Relaxed structures from a DFT study of one NH3 molecule in hydrogenated amorphous silicon carbonitride (SiCN:H) with 21% H (modelled as Si46N32C26H28)

They can include metastable forms, forms that only their symmetry keeps from distorting, and reference structures, such as a clean host or a free molecule. Many lattices were held, and may come from another functional. Learned potentials proposed many of the starting structures, and made any amorphous part.

A cell of the film with one added NH3 (26 C, 31 H, 33 N and 46 Si atoms), relaxed in r2SCAN+rVV10:
136
Lattice="10.6766 -0.1583 -0.1676 -0.1569 11.6929 0.0446 -0.16 0.0459 11.3852" pbc="T T T"
H 2.218 1.43 0.216
Si 6.56 5.19 0.172
H 1.847 7.663 0.214
Si 3.735 9.574 0.188
C 6.691 11.195 0.187
C 3.667 11.368 0.317
H 7.445 0.386 0.447
Si 4.686 3 0.504
H 1.178 4.689 0.46
N 5.625 6.68 0.453
H 1.418 11.097 0.791
H 10.517 7.014 1.248
C 9.47 7.341 1.262
C 6.124 3.876 1.362
Si 9.351 9.157 1.437
H 6.945 3.157 1.486
N 4.891 9.097 1.532
H 9.855 0.619 1.684
N 3.876 2.125 1.769
Si 6.154 10.334 1.805
Si 3.958 0.401 2.024
H 8.933 6.696 1.954
Si 5.002 7.403 1.959
H 2.602 7.991 1.976
Si 1.039 11.161 2.198
H 5.787 4.234 2.333
H 2.67 6.28 2.312
H 0.509 1.845 2.394
C 7.762 9.563 2.382
C 0.054 0.855 2.507
C 3.165 7.234 2.533
N 0.094 9.732 2.453
H 6.266 0.859 2.629
H 3.9 2.654 2.647
H 6.974 6.173 2.614
C 5.642 0.012 2.976
H 3.902 4.763 3.051
H 8.075 10.389 3.054
N 2.529 11.483 3.136
C 6.307 6.792 3.233
H 6.804 3.531 3.746
Si 7.389 8.297 3.698
H 1.476 4.356 3.802
Si 10.405 8.955 3.843
Si 10.273 0.393 4.085
H 8.618 1.949 4.095
N 3.996 4.797 4.065
H 7.833 4.783 4.056
N 9.053 7.877 4.249
H 0.942 8.348 4.226
N 8.693 0.975 4.39
N 7.016 4.279 4.406
Si 3.003 7.638 4.374
H 1.418 1.998 4.669
Si 5.39 5.759 4.677
N 9.998 10.392 4.666
H 6.212 1.946 4.796
Si 2.396 4.933 4.824
Si 2.969 11.155 4.811
N 6.477 9.16 4.899
Si 5.854 0.524 4.97
N 4.484 7.172 5.092
C 3.294 9.355 5.098
N 0.661 1.606 5.229
N 1.858 6.582 5.217
H 7.29 3.822 5.284
H 7.522 6.57 5.616
Si 4.941 8.697 5.577
N 4.257 0.48 5.707
Si 8.777 7.299 5.865
N 1.752 11.132 5.996
Si 8.634 0.842 6.118
H 9.547 2.927 6.162
H 2.098 2.985 6.222
Si 9.988 9.856 6.341
C 2.467 3.993 6.388
C 5.495 5.308 6.528
Si 7.004 9.712 6.47
C 6.919 11.61 6.483
N 9.953 6.279 6.623
Si 0.88 7.077 6.576
N 0.645 8.807 6.594
Si 2.168 9.603 6.572
Si 1.052 0.696 6.656
N 8.791 2.491 6.701
H 6.42 4.779 6.797
C 10.064 -0.116 6.944
C 8.554 8.851 6.938
Si 4.251 4.012 7.09
H 7.671 6.053 7.307
C 5.544 8.843 7.343
Si 4.123 1.013 7.487
N 4.952 2.515 7.657
Si 5.546 6.887 7.748
Si 2.022 4.739 8.084
C 2.187 1.018 8.168
C 7.325 6.551 8.208
Si 6.95 0.336 8.294
C 1.439 6.486 8.259
C 2.779 9.542 8.323
Si 8.91 2.734 8.425
Si 10.226 6.012 8.396
N 3.6 4.544 8.536
Si 8.236 8.072 8.62
Si 4.594 9.819 8.605
Si 9.841 -0.074 8.739
N 9.107 4.462 8.749
C 5.014 11.625 8.768
N 7.354 1.985 8.858
N 10.12 1.611 9.086
Si 1.936 11.035 9.093
N 8.075 11.082 9.133
Si 2.599 7.775 9.21
Si 5.835 2.723 9.255
N 1.214 3.862 9.312
C 4.394 6.939 9.276
Si 1.134 2.145 9.399
Si 7.638 5.177 9.357
C 9.798 7.501 9.522
N 0.313 10.695 9.501
C 6.041 4.432 9.839
Si 4.359 5.173 9.846
C 7.288 8.415 10.245
N 4.7 9.357 10.294
Si 0.058 9.21 10.42
Si 5.534 7.865 10.465
Si 5.111 0.237 10.637
N 5.082 1.981 10.636
Si 7.757 10.182 10.591
C 1.906 8.543 10.915
N 1.629 2.192 11.034
Si 1.872 3.889 10.975
N 7.956 5.654 10.991
Si 8.612 7.215 10.974
N 3.538 4.352 11.205
N 9.393 9.822 11.235

A cell of the film with one added NH3 (26 C, 31 H, 33 N and 46 Si atoms), relaxed in r2SCAN+rVV10:
136
Lattice="10.6766 -0.1583 -0.1676 -0.1569 11.6929 0.0446 -0.16 0.0459 11.3852" pbc="T T T"
Si 6.587 5.153 0.141
Si 3.764 9.54 0.137
C 6.717 11.157 0.145
H 2.21 1.45 0.225
H 1.892 7.608 0.154
C 3.694 11.334 0.257
H 7.478 0.345 0.398
H 1.223 4.713 0.366
N 5.649 6.651 0.412
Si 4.723 2.974 0.46
H 1.442 11.048 0.733
H 10.539 6.974 1.214
C 9.491 7.3 1.223
H 7.009 3.083 1.329
C 6.19 3.817 1.325
Si 9.371 9.117 1.395
N 4.919 9.071 1.492
H 9.868 0.589 1.628
N 3.892 2.104 1.709
Si 6.178 10.312 1.768
H 8.949 6.654 1.913
Si 5.007 7.377 1.905
H 2.629 8.033 1.927
Si 3.98 0.379 1.969
Si 1.062 11.137 2.139
H 0.536 1.814 2.34
H 2.631 6.323 2.26
C 7.775 9.513 2.339
C 0.075 0.825 2.44
H 5.951 4.067 2.362
N 0.109 9.709 2.408
C 3.16 7.257 2.488
H 6.292 0.846 2.569
H 3.894 2.626 2.591
H 6.942 6.064 2.623
H 9.516 4.096 2.828
C 5.669 0.003 2.924
H 3.864 4.81 2.934
H 8.095 10.327 3.026
N 2.554 11.456 3.071
C 6.299 6.726 3.217
H 8.176 4.561 3.635
Si 7.409 8.252 3.662
N 9.087 4.116 3.755
H 1.416 4.349 3.754
Si 10.423 8.957 3.803
N 3.943 4.833 3.949
Si 10.328 0.387 4.031
H 8.73 2.003 4.098
N 9.081 7.864 4.206
H 0.979 8.372 4.186
H 9.644 4.771 4.308
Si 2.948 7.678 4.326
N 8.768 1.006 4.357
Si 5.24 5.837 4.61
N 10.029 10.39 4.632
H 6.264 1.979 4.741
Si 2.363 4.924 4.75
Si 2.973 11.189 4.763
Si 5.893 0.547 4.923
N 6.484 9.115 4.85
C 3.304 9.385 5.044
N 1.824 6.572 5.145
N 4.402 7.194 5.111
N 0.787 1.561 5.159
H 0.36 2.487 5.21
H 7.56 6.529 5.546
Si 4.937 8.717 5.541
N 4.29 0.477 5.662
Si 8.797 7.276 5.819
N 1.755 11.137 5.947
H 2.189 2.944 6.041
Si 8.714 0.821 6.074
H 8.726 3.186 6.093
C 2.514 3.956 6.292
Si 10.01 9.84 6.308
C 5.576 5.224 6.36
Si 7.03 9.696 6.413
C 6.966 11.596 6.421
H 6.532 4.707 6.53
Si 0.892 7.064 6.532
Si 2.182 9.613 6.526
Si 1.064 0.694 6.632
N 9.974 6.255 6.577
N 0.668 8.794 6.555
N 8.999 2.417 6.702
C 8.573 8.823 6.887
Si 4.306 3.962 6.992
C 9.938 11.536 6.988
H 7.72 5.995 7.253
C 5.574 8.824 7.291
Si 4.153 0.986 7.443
N 4.994 2.481 7.614
Si 5.597 6.854 7.662
Si 2.068 4.696 7.994
C 2.221 0.989 8.139
C 7.359 6.502 8.144
Si 6.991 0.313 8.24
C 1.472 6.446 8.195
Si 10.259 5.971 8.349
C 2.809 9.523 8.273
Si 8.976 2.693 8.408
N 3.66 4.546 8.421
Si 8.265 8.031 8.566
Si 4.625 9.793 8.561
N 9.141 4.429 8.71
C 5.053 11.596 8.72
N 7.395 1.959 8.832
Si 9.715 11.576 8.772
N 10.156 1.565 9.087
Si 2.635 7.743 9.144
Si 1.973 11.01 9.073
N 8.099 11.047 9.098
Si 5.874 2.687 9.215
N 1.276 3.824 9.237
C 4.443 6.903 9.198
Si 7.669 5.14 9.315
Si 1.174 2.109 9.363
C 9.828 7.461 9.472
N 0.352 10.659 9.483
C 6.075 4.396 9.801
Si 4.401 5.135 9.764
C 7.317 8.373 10.19
N 4.727 9.312 10.245
Si 5.566 7.825 10.406
Si 0.09 9.167 10.379
Si 7.778 10.141 10.546
Si 5.144 0.207 10.588
N 5.11 1.949 10.592
Si 1.914 3.881 10.906
N 7.98 5.622 10.946
Si 8.641 7.181 10.927
C 1.942 8.496 10.861
N 1.654 2.193 11.001
N 3.583 4.327 11.127
N 9.412 9.773 11.191

A cell of the film with one added NH3 (26 C, 31 H, 33 N and 46 Si atoms), relaxed in r2SCAN+rVV10:
136
Lattice="10.6766 -0.1583 -0.1676 -0.1569 11.6929 0.0446 -0.16 0.0459 11.3852" pbc="T T T"
H 2.324 1.393 0.193
Si 6.611 5.181 0.189
H 1.912 7.628 0.224
Si 3.776 9.547 0.196
C 6.725 11.171 0.209
C 3.697 11.345 0.307
H 7.482 0.362 0.459
Si 4.805 2.985 0.469
H 1.273 4.67 0.468
N 5.663 6.663 0.473
H 1.436 11.08 0.795
H 7.097 3.12 1.332
H 10.556 6.978 1.269
C 9.51 7.309 1.283
C 6.255 3.828 1.355
N 4.939 9.08 1.542
Si 9.392 9.123 1.463
H 9.837 0.497 1.705
N 4.074 2.091 1.761
Si 6.199 10.308 1.825
Si 4.019 0.358 2.009
H 8.972 6.662 1.974
Si 5.02 7.386 1.976
H 2.655 8.086 2.037
Si 1.068 11.145 2.205
H 2.643 6.361 2.329
H 0.416 1.816 2.382
H 6.036 4.073 2.398
C 7.798 9.524 2.399
C 0.036 0.799 2.518
N 0.131 9.712 2.483
H 6.313 0.829 2.637
H 4.457 2.519 2.607
C 3.181 7.285 2.568
H 6.986 6.084 2.701
H 2.516 2.879 2.888
C 5.689 -0.013 2.994
H 4.008 4.725 2.996
H 8.108 10.343 3.082
N 2.565 11.493 3.121
C 6.332 6.752 3.276
Si 7.428 8.268 3.728
H 1.137 4.854 3.772
N 2.473 2.933 3.907
Si 10.44 8.936 3.873
N 3.982 4.952 3.986
Si 10.266 0.338 4.098
H 8.569 1.896 4.085
H 1.703 2.326 4.261
H 3.324 2.488 4.257
N 9.091 7.859 4.268
H 0.977 8.333 4.263
N 8.695 0.939 4.415
Si 2.987 7.644 4.426
Si 2.328 4.773 4.68
Si 5.276 5.88 4.67
N 10.014 10.368 4.704
H 6.27 1.967 4.798
Si 2.991 11.182 4.808
N 6.512 9.154 4.91
Si 5.906 0.529 4.985
C 3.318 9.397 5.101
N 4.469 7.237 5.187
N 0.628 1.563 5.281
N 1.913 6.582 5.276
H 0.085 2.406 5.492
H 7.58 6.516 5.611
Si 4.962 8.76 5.599
N 4.29 0.501 5.703
Si 8.821 7.259 5.877
N 1.757 11.157 5.977
Si 8.692 0.804 6.153
H 8.521 3.165 6.226
H 2.125 2.954 6.301
C 2.462 3.99 6.365
C 5.58 5.243 6.426
Si 10.011 9.821 6.382
Si 7.047 9.697 6.484
C 6.956 11.594 6.503
H 6.524 4.712 6.62
Si 0.938 7.064 6.592
N 0.681 8.809 6.625
Si 2.191 9.625 6.571
Si 1.048 0.667 6.708
N 8.999 2.421 6.737
N 10.005 6.272 6.654
Si 4.286 3.995 7.034
C 8.58 8.815 6.951
C 9.923 11.523 7.061
H 7.727 6.021 7.309
C 5.59 8.842 7.356
Si 4.16 1.003 7.494
N 4.992 2.504 7.643
Si 5.602 6.87 7.717
Si 2.073 4.737 8.067
C 2.224 0.992 8.19
C 7.366 6.518 8.206
Si 6.994 0.32 8.312
C 1.479 6.472 8.292
C 2.819 9.54 8.327
Si 10.278 6.004 8.412
Si 8.99 2.704 8.461
N 3.667 4.558 8.482
Si 8.271 8.042 8.633
Si 4.635 9.805 8.616
Si 9.876 -0.11 8.8
N 9.149 4.435 8.755
C 5.054 11.609 8.774
N 7.405 1.975 8.865
N 10.175 1.579 9.132
Si 1.978 11.013 9.121
Si 5.886 2.709 9.235
Si 2.642 7.756 9.211
N 8.104 11.064 9.174
N 1.298 3.835 9.313
C 4.453 6.921 9.261
Si 1.194 2.122 9.42
Si 7.684 5.152 9.365
C 9.837 7.485 9.538
N 0.362 10.674 9.55
C 6.092 4.409 9.847
Si 4.42 5.15 9.816
C 7.328 8.388 10.259
N 4.739 9.331 10.301
Si 0.102 9.179 10.446
Si 5.577 7.84 10.47
Si 5.153 0.214 10.638
N 5.135 1.954 10.602
Si 7.789 10.15 10.619
C 1.957 8.514 10.927
Si 1.957 3.869 10.971
N 8 5.64 10.992
Si 8.656 7.198 10.989
N 1.702 2.173 11.058
N 3.623 4.321 11.181
N 9.429 9.791 11.261

A cell of the film with one added NH3 (26 C, 31 H, 33 N and 46 Si atoms), relaxed in r2SCAN+rVV10:
136
Lattice="10.6766 -0.1583 -0.1676 -0.1569 11.6929 0.0446 -0.16 0.0459 11.3852" pbc="T T T"
Si 6.509 5.143 0.164
H 1.859 7.596 0.188
Si 3.72 9.52 0.156
C 6.685 11.138 0.169
H 2.151 1.501 0.271
C 3.641 11.314 0.265
H 7.448 0.325 0.418
H 1.192 4.77 0.352
N 5.585 6.644 0.447
Si 4.666 2.964 0.473
H 1.397 11.046 0.764
H 10.488 6.951 1.246
C 9.441 7.28 1.264
H 6.928 3.102 1.419
C 6.101 3.825 1.366
Si 9.326 9.095 1.43
N 4.882 9.077 1.504
H 9.817 0.588 1.685
N 3.823 2.071 1.707
Si 6.146 10.291 1.773
Si 4.946 7.397 1.922
Si 3.929 0.35 1.982
H 8.906 6.636 1.959
H 2.605 8.209 1.984
H 2.469 6.494 2.235
Si 1.009 11.131 2.168
H 0.497 1.812 2.369
H 5.83 4.122 2.383
C 7.735 9.508 2.372
N 0.055 9.708 2.446
C 0.035 0.825 2.481
C 3.073 7.369 2.508
H 6.24 0.806 2.623
H 3.678 2.624 2.553
H 6.869 6.072 2.681
C 5.622 -0.056 2.937
H 3.659 5.066 2.868
H 8.057 10.336 3.039
N 2.504 11.457 3.101
C 6.227 6.765 3.242
H 1.24 4.48 3.736
Si 7.359 8.264 3.702
Si 10.366 8.967 3.843
N 3.748 5.056 3.879
Si 10.316 0.378 4.075
H 8.58 1.907 4.071
N 9.032 7.869 4.245
H 0.936 8.431 4.253
N 8.742 0.956 4.399
H 4.257 3.626 4.418
Si 2.874 7.734 4.357
Si 5.147 5.93 4.611
H 6.477 1.668 4.707
N 9.987 10.394 4.681
Si 2.178 5.038 4.753
Si 2.928 11.176 4.79
N 6.438 9.137 4.896
Si 5.924 0.321 4.957
H 4.151 2.085 5.147
H 5.591 2.819 5.063
C 3.248 9.41 5.087
N 0.751 1.568 5.207
N 4.597 3.009 5.184
N 1.728 6.666 5.179
N 4.316 7.252 5.152
H 0.31 2.486 5.27
H 7.519 6.516 5.572
Si 4.881 8.752 5.59
N 4.313 0.377 5.707
Si 8.76 7.251 5.852
H 2.009 3.032 6.045
N 1.721 11.16 5.982
Si 8.678 0.792 6.126
H 8.548 3.172 6.19
C 2.348 4.044 6.272
C 5.485 5.282 6.346
Si 9.964 9.837 6.358
H 6.442 4.749 6.486
Si 7.003 9.649 6.482
C 6.96 11.525 6.486
N 9.938 6.255 6.632
Si 0.838 7.098 6.599
N 0.623 8.824 6.625
Si 2.139 9.635 6.578
Si 1.032 0.699 6.686
N 8.937 2.402 6.734
Si 4.241 3.886 6.838
C 8.543 8.792 6.933
C 9.906 11.535 7.034
H 7.672 5.964 7.283
C 5.532 8.808 7.332
Si 4.146 0.949 7.53
N 4.948 2.452 7.688
Si 5.541 6.834 7.669
Si 2.037 4.718 7.985
C 2.19 0.978 8.191
C 1.437 6.462 8.243
C 7.304 6.475 8.169
Si 6.964 0.29 8.293
N 3.639 4.503 8.342
C 2.774 9.528 8.317
Si 10.226 5.953 8.396
Si 8.93 2.678 8.453
Si 8.223 7.993 8.606
Si 4.59 9.77 8.602
N 9.093 4.412 8.748
C 5.033 11.564 8.774
Si 9.686 11.567 8.82
N 7.354 1.938 8.874
N 10.124 1.561 9.111
Si 1.941 11.006 9.141
N 8.075 11.031 9.143
Si 5.822 2.666 9.248
N 1.241 3.836 9.235
C 4.395 6.873 9.213
Si 2.596 7.731 9.178
Si 7.615 5.12 9.348
Si 1.138 2.123 9.388
C 9.782 7.433 9.521
N 0.315 10.648 9.532
Si 4.348 5.081 9.707
C 6.025 4.373 9.83
C 7.269 8.349 10.221
N 4.683 9.278 10.275
Si 5.515 7.788 10.427
Si 0.047 9.145 10.414
Si 5.113 0.19 10.628
N 5.085 1.925 10.643
Si 7.741 10.112 10.576
Si 1.862 3.908 10.903
C 1.902 8.484 10.893
N 1.582 2.224 11.034
N 7.911 5.606 10.982
Si 8.588 7.157 10.97
N 3.539 4.306 11.105
N 9.37 9.748 11.226

A cell of the film with one added NH3 (26 C, 31 H, 33 N and 46 Si atoms), relaxed in r2SCAN+rVV10:
136
Lattice="11.1336 0.1343 0.0898 0.134 11.1444 -0.0813 0.0886 -0.0813 11.3627" pbc="T T T"
H 2.965 3.263 0.038
H 10.2 2.416 0.091
H 1.359 7.705 0.078
Si 11.066 8.288 0.085
C 9.523 6.188 0.27
H 4.357 6.695 0.284
C 10.931 10.162 0.281
Si 7.69 6.01 0.39
H 1.048 1.844 0.48
H 10.065 5.259 0.495
C 4.667 10.739 0.459
C 8.082 10.422 0.618
N 7.101 7.624 0.728
Si 1.482 10.579 0.65
H 8.62 2.288 0.759
Si 5.938 3.573 0.867
Si 9.546 0.246 1.027
Si 6.348 0.15 1.058
Si 3.408 1.236 1.06
C 1.509 1.19 1.232
C 9.91 7.41 1.219
Si 4.053 8.972 1.214
N 7.155 4.69 1.312
N 6.197 1.902 1.375
Si 8.18 8.637 1.534
H 0.338 4.373 1.818
H 4.692 5.35 1.928
C 2.455 9.606 1.992
C 4.766 4.288 2.216
H 3.731 3.935 2.281
H 10.498 8.989 2.352
N 8.635 2.948 2.509
N 10.151 0.731 2.617
N 6.434 10.934 2.617
N 0.122 4.91 2.657
N 4.809 8.325 2.676
Si 10.118 6.351 2.757
C 3.849 1.379 2.85
Si 7.912 4.338 2.893
Si 5.625 1.316 2.959
Si 0.817 1.44 3.007
H 10.385 10.56 3.089
N 8.527 5.911 3.163
N 10.711 9.477 3.223
Si 5.951 9.508 3.35
Si 3.337 10.861 3.324
C 7.647 8.657 3.446
Si 9.309 1.903 3.516
N 1.855 2.983 3.546
Si 1.303 9.472 3.484
C 1.459 0.036 4.04
H 10.32 8.872 3.961
H 8.267 9.359 4.021
Si 0.595 3.98 4.07
Si 5.442 4.57 4.05
N 2.869 6.284 4.093
Si 4.283 7.365 4.1
Si 7.549 6.922 4.181
N 10.686 7.078 4.18
Si 3.289 2.515 4.287
N 10.75 2.631 4.27
C 5.775 6.36 4.363
Si 1.213 6.738 4.541
C 4.647 10.239 4.49
N 5.846 1.536 4.621
C 7.11 3.977 4.657
N 1.519 8.425 4.814
H 10.071 6.852 4.981
N 8.666 1.432 5.119
C 4.228 3.869 5.277
Si 7.155 2.248 5.382
Si 2.948 5.155 5.482
H 5.778 6.26 5.462
Si 4.695 0.63 5.553
N 3.141 1.423 5.649
C 1.052 5.129 5.59
Si 1.684 0.452 5.754
Si 10.073 2.2 5.843
N 8.209 6.507 5.792
C 4.112 7.99 5.994
H 6.641 9.001 5.971
H 10.087 4.561 6.096
Si 5.203 9.414 6.056
Si 7.768 4.837 6.181
Si 2.397 8.587 6.278
N 0.242 1.147 6.461
C 9.412 3.823 6.548
H 8.01 7.162 6.55
H 4.404 7.17 6.652
N 2.332 10.257 6.666
H 3.296 5.743 6.796
N 6.406 2.223 6.989
Si 5.265 3.574 7.001
H 10.091 8.579 6.984
C 5.144 10.961 7.082
N 6.49 4.772 7.474
Si 0.79 5.699 7.472
C 1.423 7.545 7.545
Si 3.394 10.903 7.888
H 8.62 0.16 8.123
Si 6.243 0.864 8.07
Si 11.099 8.734 8.075
Si 0.318 0.839 8.168
H 1.792 4.898 8.23
H 2.363 2.088 8.271
Si 9.793 3.843 8.329
N 4.228 3.274 8.353
H 3.414 3.887 8.402
H 2.055 7.524 8.453
C 2.103 1.096 8.648
N 10.44 5.469 8.573
N 11.124 10.451 8.571
N 10.385 2.228 8.82
C 7.887 0.532 8.862
N 3.819 9.758 9.092
Si 6.955 4.592 9.239
N 8.391 3.615 9.307
N 5.328 0.979 9.566
H 2.201 1.15 9.737
Si 8.863 1.966 9.665
C 10.424 8.088 9.707
H 3.048 9.451 9.682
Si 9.509 6.494 9.752
Si 4.749 2.574 9.878
C 7.435 6.243 9.885
N 6.527 9.357 9.857
Si 10.237 9.928 9.96
Si 5.099 10.457 10.039
Si 8.022 10.268 10.06
N 5.91 3.711 10.444
H 3.802 7.621 10.351
Si 6.361 7.74 10.563
H 2.369 10.301 10.8
N 3.673 2.396 11.206
C 4.532 7.601 11.168
C 9.39 1.703 11.397

A cell of the film with one added NH3 (26 C, 31 H, 33 N and 46 Si atoms), relaxed in r2SCAN+rVV10:
136
Lattice="11.1336 0.1343 0.0898 0.134 11.1444 -0.0813 0.0886 -0.0813 11.3627" pbc="T T T"
C 9.528 6.24 0.214
H 4.37 6.585 0.234
H 1.171 1.552 0.267
H 8.783 1.619 0.348
N 1.95 4.578 0.342
H 2.571 5.37 0.505
H 10.226 5.439 0.485
Si 7.763 5.883 0.468
C 10.945 10.117 0.517
C 4.808 10.614 0.481
Si 1.563 10.297 0.61
N 6.995 7.418 0.856
C 1.645 0.925 1.03
Si 3.511 1.045 0.997
Si 6.253 3.475 1.028
C 8.251 10.248 1.042
C 9.688 7.534 1.059
Si 6.671 11.167 1.125
Si 4.11 8.838 1.248
H 1.645 4.216 1.251
N 7.609 4.497 1.524
N 6.426 1.816 1.561
Si 8.028 8.531 1.637
H 4.928 5.316 1.857
Si 9.845 10.607 1.885
H 1.015 6.222 1.976
C 2.466 9.394 1.985
H 3.96 3.878 2.121
C 4.983 4.264 2.186
N 10.261 0.978 2.699
Si 0.927 1.224 2.715
Si 10.1 7.239 2.738
N 4.817 8.215 2.737
N 6.314 10.854 2.724
C 3.779 1.281 2.816
N 0.486 6.345 2.838
Si 5.57 1.248 3.017
Si 8.428 4.563 3.153
N 10.457 9.098 3.164
N 1.586 2.928 3.284
Si 3.26 10.691 3.304
N 9.887 3.693 3.351
N 8.825 6.244 3.436
Si 1.137 9.249 3.391
Si 5.87 9.441 3.454
C 7.543 8.648 3.606
C 1.5 10.976 3.842
Si 9.745 2.028 3.953
Si 5.507 4.513 4.025
Si 3.071 2.454 4.149
N 3.012 6.125 4.071
H 10.1 9.336 4.102
H 8.142 9.438 4.074
Si 0.303 3.733 4.238
Si 4.32 7.264 4.157
Si 1.366 6.538 4.28
C 5.821 6.298 4.449
Si 7.566 6.998 4.412
C 4.533 10.178 4.518
C 7.21 3.955 4.58
N 5.782 1.53 4.664
N 1.293 8.199 4.771
N 11.061 2.401 5.079
N 8.687 1.427 5.203
C 4.19 3.759 5.205
Si 7.165 2.215 5.367
Si 4.53 0.625 5.502
N 2.905 1.365 5.519
Si 2.918 5.046 5.481
C 0.95 5.142 5.481
H 5.757 6.148 5.542
Si 1.472 0.29 5.674
H 9.871 4.545 5.923
N 8.089 6.55 6.032
C 3.919 7.91 6.022
H 6.421 8.903 6.094
Si 4.995 9.373 6.101
Si 7.696 4.838 6.258
Si 2.156 8.488 6.29
Si 10.011 2.013 6.376
C 9.254 3.886 6.54
N 11.127 0.586 6.627
N 2.304 10.161 6.634
H 4.249 7.098 6.675
H 3.197 5.6 6.827
H 7.653 7.104 6.774
N 6.461 2.175 6.995
Si 5.249 3.453 7.047
H 10.062 9.233 6.957
C 5.022 11.001 7.031
Si 0.605 5.793 7.429
H 8.77 11.108 7.436
N 6.382 4.724 7.507
C 1.086 7.65 7.64
Si 6.287 0.714 7.943
Si 3.352 10.845 7.869
H 2.366 2.027 8.028
H 1.633 4.977 8.136
Si 0.361 0.654 8.172
Si 9.68 3.958 8.246
Si 10.787 8.997 8.234
N 10.281 2.185 8.278
C 8.002 0.177 8.394
N 4.343 3.12 8.483
H 1.745 7.577 8.528
C 2.106 1.111 8.563
H 3.534 3.72 8.644
N 10.328 5.519 8.61
N 3.942 9.796 9.103
N 11.139 10.552 9.051
Si 8.779 1.8 9.226
N 8.325 3.489 9.176
Si 6.908 4.482 9.276
C 9.628 8.316 9.539
N 5.652 0.861 9.586
H 2.269 1.302 9.628
Si 9.285 6.509 9.7
H 3.236 9.393 9.714
Si 8.343 9.828 9.657
N 6.685 9.233 9.946
Si 4.961 2.405 9.974
C 7.38 6.098 9.966
Si 5.291 10.383 10.057
H 3.798 7.58 10.359
Si 10.152 10.868 10.514
N 6.067 3.586 10.602
Si 6.374 7.618 10.64
H 2.265 9.788 10.716
H 0.836 7.532 10.783
C 9.555 1.49 10.858
H 10.32 2.263 11
N 3.814 2.186 11.188
H 1.231 4.835 11.183
C 4.535 7.514 11.166
Si 10.683 8.374 11.195
H 3.162 2.984 11.315

A cell of the film with one added NH3 (26 C, 31 H, 33 N and 46 Si atoms), relaxed in r2SCAN+rVV10:
136
Lattice="11.1336 0.1343 0.0898 0.134 11.1444 -0.0813 0.0886 -0.0813 11.3627" pbc="T T T"
C 9.542 6.255 0.172
H 4.313 6.572 0.181
H 1.128 1.524 0.257
H 8.961 1.514 0.269
H 10.28 5.485 0.428
Si 7.782 5.861 0.407
C 11.016 10.113 0.433
C 4.74 10.61 0.411
Si 1.621 10.302 0.595
N 6.986 7.378 0.812
C 8.177 10.22 0.761
Si 3.5 1.086 0.945
Si 6.18 3.518 0.919
Si 6.541 11.161 0.949
C 1.659 0.933 1.008
C 9.687 7.57 0.993
Si 4.103 8.829 1.189
N 6.164 1.816 1.325
N 7.618 4.46 1.459
Si 8.014 8.523 1.532
H 8.453 2.103 1.813
H 4.957 5.385 1.827
Si 9.945 10.597 1.794
H 1.024 6.157 1.916
C 2.492 9.387 1.97
H 3.94 3.982 2.092
C 4.981 4.325 2.133
N 6.409 10.915 2.609
N 10.394 0.898 2.692
Si 0.983 1.214 2.72
Si 10.129 7.283 2.664
N 4.863 8.256 2.668
H 7.828 0.937 2.841
C 3.757 1.27 2.775
N 8.215 1.896 2.781
N 0.529 6.434 2.759
Si 5.517 1.258 2.923
H 7.465 2.541 3.026
Si 8.497 4.624 3.113
N 10.474 9.146 3.077
N 1.635 2.929 3.265
N 9.958 3.756 3.289
Si 3.294 10.681 3.272
N 8.851 6.302 3.37
Si 1.167 9.262 3.358
Si 5.921 9.492 3.361
C 7.585 8.702 3.509
C 1.564 10.967 3.83
Si 9.684 2.031 3.854
Si 5.54 4.552 3.974
N 3.04 6.157 4.011
H 10.104 9.409 4.003
H 8.184 9.487 3.985
Si 3.102 2.471 4.123
Si 4.347 7.3 4.09
Si 0.331 3.729 4.185
Si 1.389 6.553 4.218
Si 7.592 7.052 4.347
C 5.853 6.342 4.384
C 4.622 10.214 4.449
N 5.845 1.567 4.568
C 7.245 4.002 4.551
N 1.288 8.206 4.73
N 11.048 2.406 4.995
C 4.225 3.791 5.151
N 8.721 1.434 5.269
Si 7.203 2.237 5.384
Si 2.944 5.075 5.422
C 0.985 5.154 5.417
Si 4.608 0.653 5.456
N 2.975 1.38 5.491
H 5.793 6.197 5.477
Si 1.537 0.301 5.636
H 9.901 4.595 5.883
C 3.94 7.936 5.948
N 8.115 6.605 5.966
H 6.462 8.879 6.013
Si 5.047 9.377 6.035
Si 7.727 4.89 6.209
Si 2.171 8.501 6.24
Si 10.047 2.026 6.321
N 0.062 0.485 6.48
C 9.276 3.936 6.493
H 4.274 7.114 6.586
N 2.363 10.169 6.569
H 7.718 7.174 6.716
H 3.227 5.626 6.769
H 10.03 9.271 6.928
N 6.431 2.189 6.964
Si 5.251 3.494 6.986
C 5.092 10.991 6.978
N 6.405 4.751 7.449
Si 0.62 5.819 7.372
C 1.085 7.674 7.582
H 8.803 11.056 7.682
Si 3.402 10.846 7.799
Si 6.31 0.737 7.956
H 2.469 2.054 8.018
Si 0.437 0.696 8.098
H 1.651 5.002 8.074
N 10.322 2.215 8.214
Si 9.705 3.995 8.196
Si 10.782 9.02 8.187
N 4.315 3.192 8.409
C 2.178 1.126 8.508
H 1.727 7.605 8.483
C 7.992 0.253 8.567
H 3.539 3.838 8.555
N 10.348 5.561 8.561
N 11.288 10.555 8.949
N 3.942 9.759 9.017
Si 8.847 1.846 9.221
N 8.36 3.52 9.151
Si 6.929 4.508 9.206
N 5.545 0.885 9.544
H 2.323 1.263 9.584
C 9.66 8.364 9.55
H 3.213 9.358 9.603
Si 9.306 6.546 9.659
Si 4.905 2.455 9.898
C 7.402 6.114 9.909
N 6.67 9.24 9.941
Si 8.404 9.895 9.971
Si 5.26 10.363 9.991
H 3.791 7.59 10.307
Si 10.37 10.925 10.384
N 6.036 3.628 10.506
Si 6.361 7.612 10.594
H 2.351 9.794 10.714
C 9.746 1.542 10.796
H 0.896 7.501 10.775
H 10.431 2.371 11.009
N 3.749 2.256 11.128
C 4.521 7.5 11.119
Si 10.747 8.365 11.136
H 3.043 2.978 11.249
